Relaxed surfaces of YOs2B2 (I4/mmm)

Miller indices refer to the conventional cell with roughly a = 3.9 Å, c = 9.9 Å. A slab's termination, or an adsorbate's site, needn't be the most stable one. Unless it was free, the lattice is the bulk crystal's, which may come from another functional.

A (001) slab (8 B, 8 Os and 4 Y atoms), relaxed in RPBE:
20
Lattice="5.6835 0 0 0 5.6835 0 0 0 24.8416" pbc="T T F"
Y 0 0 8.059
B 2.842 0 9.357
B 0 2.842 9.357
Os 1.442 1.442 10.027
Os 4.242 1.442 10.027
Os 1.442 4.242 10.027
Os 4.242 4.242 10.027
B 0 0 10.766
B 2.842 2.842 10.829
Y 2.842 0 12.421
Y 0 2.842 12.421
B 0 0 14.012
B 2.842 2.842 14.076
Os 1.4 1.4 14.815
Os 4.284 1.4 14.815
Os 1.4 4.284 14.815
Os 4.284 4.284 14.815
B 2.842 0 15.485
B 0 2.842 15.485
Y 2.842 2.842 16.782

A (001) slab with N added as an adsorbate (8 B, 1 N, 8 Os and 4 Y atoms), relaxed in RPBE with the first 11 atoms held:
21
Lattice="5.6835 0 0 0 5.6835 0 0 0 24.8416" pbc="T T F"
Y 0 0 6.809
B 2.842 0 8.107
B 0 2.842 8.107
Os 1.442 1.442 8.777
Os 4.242 1.442 8.777
Os 1.442 4.242 8.777
Os 4.242 4.242 8.777
B 0 0 9.516
B 2.842 2.842 9.579
Y 2.842 0 11.171
Y 0 2.842 11.171
B 0.01 0 12.756
B 2.834 2.842 12.792
Os 4.254 1.393 13.518
Os 4.254 4.291 13.518
Os 1.387 1.37 13.605
Os 1.387 4.314 13.605
B 2.86 0 14.263
B 5.554 2.842 14.357
N 1.047 2.842 15.174
Y 3.126 2.842 15.661
